Relaxed structures from a DFT study of NH2 adsorbed on a free sheet of graphene

They can include metastable forms and reference structures, such as a clean host or a free molecule. Learned potentials proposed many of the starting structures, and made any amorphous part.

A slab (C50H2N, net moment 0.9 μB), relaxed in r2SCAN+rVV10 with the first atom held:
53
Lattice="12.2736 0 0 -6.1368 10.6293 0 0 0 17" pbc="T T F"
C 0 0 5.001
C 2.449 1.407 4.929
C 4.902 1.41 4.905
C 7.354 1.407 4.948
C 3.676 2.119 4.92
C 6.128 2.118 4.928
C 3.675 3.534 4.945
C 6.129 3.534 4.948
C 4.902 4.243 4.944
C -2.46 5.666 4.936
C -0.009 5.666 4.937
C 2.445 5.664 4.947
C 4.902 5.662 4.948
C 7.359 5.664 4.942
C -1.235 6.372 4.915
C 1.22 6.372 4.924
C 3.673 6.372 4.944
C 6.131 6.372 4.939
C 8.585 6.372 4.918
C -3.689 7.788 4.895
C -1.235 7.791 4.888
C 1.219 7.788 4.906
C 3.672 7.789 4.945
C 6.132 7.789 4.936
C -2.461 8.498 4.883
C -0.009 8.497 4.89
C 2.446 8.496 4.927
C 7.358 8.496 4.91
C -4.912 9.914 4.921
C -2.46 9.912 4.884
C -0.01 9.912 4.894
C 2.442 9.914 4.946
C -3.688 10.622 4.906
C -1.235 10.621 4.888
C 1.217 10.621 4.927
C 1.22 2.11 5.016
C 8.584 2.11 5.027
C 1.222 3.538 5.027
C 8.581 3.537 5.027
C -2.453 4.249 5.022
C -0.015 4.25 5.023
C 2.44 4.241 4.972
C 7.363 4.241 4.972
C 4.902 8.504 4.963
C 4.901 9.911 5.014
C 3.666 10.627 5.021
C 0.019 1.396 5.097
C 9.789 1.398 5.111
C -1.233 3.567 5.108
C 11.044 2.12 5.509
N -1.159 2.156 7.022
H 11.089 1.197 7.363
H 10.271 2.609 7.367

A slab (C50H2N, net moment 1 μB), relaxed in r2SCAN+rVV10 with the first atom held:
53
Lattice="12.2736 0 0 -6.1368 10.6293 0 0 0 17" pbc="T T F"
C 0 0 5.001
C 2.454 0 5.007
C 4.909 -0.001 5.012
C 7.363 -0.001 5.011
C 9.818 -0.001 5.005
C 0.001 1.417 4.995
C 2.454 1.417 5.005
C 4.909 1.417 5.012
C 7.363 1.416 5.011
C 9.819 1.417 5
C -1.227 2.126 4.995
C 1.227 2.126 5
C 3.681 2.125 5.01
C 6.136 2.125 5.013
C 8.591 2.125 5.006
C -1.227 3.543 4.997
C 1.227 3.542 5.003
C 3.681 3.542 5.011
C 6.136 3.542 5.013
C 8.591 3.543 5.008
C -2.454 4.251 5.004
C 0 4.251 5.001
C 2.454 4.251 5.009
C 4.909 4.251 5.013
C 7.363 4.251 5.012
C -2.455 5.669 5.009
C 0 5.668 5.007
C 2.454 5.668 5.011
C 4.909 5.668 5.013
C 7.364 5.668 5.012
C -3.682 6.377 5.011
C -1.228 6.377 5.009
C 1.227 6.377 5.011
C 3.681 6.377 5.013
C 6.136 6.377 5.013
C -3.682 7.794 5.011
C -1.228 7.794 5.011
C 1.227 7.794 5.012
C 3.682 7.794 5.012
C 6.137 7.794 5.011
C -4.91 8.503 5.01
C -2.455 8.503 5.011
C -0.001 8.503 5.012
C 2.454 8.502 5.012
C 4.909 8.503 5.01
C -4.909 9.92 5.006
C -2.455 9.92 5.011
C -0.001 9.92 5.013
C 2.454 9.92 5.01
C 4.909 9.92 5.006
H 11.137 1.221 7.889
N -0.97 2.233 7.941
H 10.353 2.62 7.907

A slab (C50H2N, net moment 1 μB), relaxed in r2SCAN+rVV10 with the first atom held:
53
Lattice="12.2736 0 0 -6.1368 10.6293 0 0 0 17" pbc="T T F"
C 0 0 5.001
C 2.455 0 5.001
C 4.911 0 4.995
C 7.365 0 4.993
C 9.819 0 4.999
C 0 1.417 5.002
C 2.455 1.417 5.002
C 4.91 1.418 5
C 7.365 1.417 4.998
C 9.819 1.417 5.001
C -1.227 2.126 5.002
C 1.228 2.126 5.003
C 3.683 2.126 5.002
C 6.137 2.126 5
C 8.592 2.126 5.001
C -1.227 3.543 5.003
C 1.228 3.543 5.003
C 3.683 3.543 5.003
C 6.137 3.543 5.003
C 8.592 3.543 5.003
C -2.455 4.252 5.003
C 0 4.252 5.002
C 2.455 4.252 5.002
C 4.91 4.252 5.003
C 7.364 4.252 5.003
C -2.455 5.669 5.001
C 0.001 5.669 4.999
C 2.456 5.669 5
C 4.91 5.669 5.002
C 7.364 5.669 5.003
C -3.682 6.378 5.001
C -1.227 6.378 4.997
C 1.228 6.378 4.995
C 3.682 6.378 5
C 6.137 6.378 5.002
C -3.682 7.795 5
C -1.227 7.795 4.991
C 1.229 7.795 4.989
C 3.682 7.795 4.997
C 6.137 7.795 5.002
C -4.909 8.504 5.001
C -2.455 8.503 4.996
C 0.001 8.504 4.987
C 2.455 8.504 4.993
C 4.909 8.504 5
C -4.909 9.921 5.001
C -2.454 9.921 4.998
C 0.001 9.921 4.988
C 2.455 9.921 4.995
C 4.909 9.921 5
H 0.04 7.627 7.888
N 0.199 8.641 7.934
H -0.754 9.021 7.881
